Relaxed surfaces of La4Sb3Te (Pmmm)

Miller indices refer to the conventional cell with roughly a = 4.6 Å, b = 6.5 Å, c = 9.2 Å. A slab's termination, or an adsorbate's site, needn't be the most stable one. Unless it was free, the lattice is the bulk crystal's, which may come from another functional.

A (010) slab with La2SbTe beyond the crystal's formula (La10Sb7Te3), relaxed in r2SCAN+rVV10:
20
Lattice="4.6051 0 0 0 9.2192 0 0 0 28.655" pbc="T T F"
Sb 0 0 7.732
Te 0 4.61 7.711
La 2.303 2.233 7.977
La 2.303 6.987 7.977
La 0 0 11.097
Sb 2.303 2.321 11.084
La 0 4.61 11.08
Sb 2.303 6.898 11.084
Sb 0 0 14.327
La 2.303 2.249 14.327
Te 0 4.61 14.327
La 2.303 6.971 14.327
La 0 0 17.558
Sb 2.303 2.321 17.571
La 0 4.61 17.575
Sb 2.303 6.898 17.571
La 2.303 2.233 20.678
La 2.303 6.987 20.678
Sb 0 0 20.923
Te 0 4.61 20.944

A (010) slab with Te2 beyond the crystal's formula (La16Sb12Te6), relaxed in r2SCAN+rVV10:
34
Lattice="4.6051 0 0 0 18.4385 0 0 0 28.655" pbc="T T F"
Te 0 4.778 7.788
Sb 0 9.219 7.806
Te 0 13.66 7.788
La 2.303 6.926 7.874
La 2.303 11.512 7.874
La 0 4.513 10.896
La 0 13.925 10.896
La 0 9.219 11.031
La 0 0 11.123
Sb 2.303 2.249 11.107
Sb 2.303 6.878 11.104
Sb 2.303 11.56 11.104
Sb 2.303 16.189 11.107
Sb 0 0 14.327
La 2.303 2.268 14.327
Te 0 4.622 14.327
La 2.303 6.952 14.327
Sb 0 9.219 14.327
La 2.303 11.486 14.327
Te 0 13.817 14.327
La 2.303 16.17 14.327
La 0 0 17.532
Sb 2.303 2.249 17.548
Sb 2.303 16.189 17.548
Sb 2.303 6.878 17.551
La 0 9.219 17.624
Sb 2.303 11.56 17.551
La 0 4.513 17.759
La 0 13.925 17.759
La 2.303 6.926 20.781
Sb 0 9.219 20.849
La 2.303 11.512 20.781
Te 0 4.778 20.867
Te 0 13.66 20.867
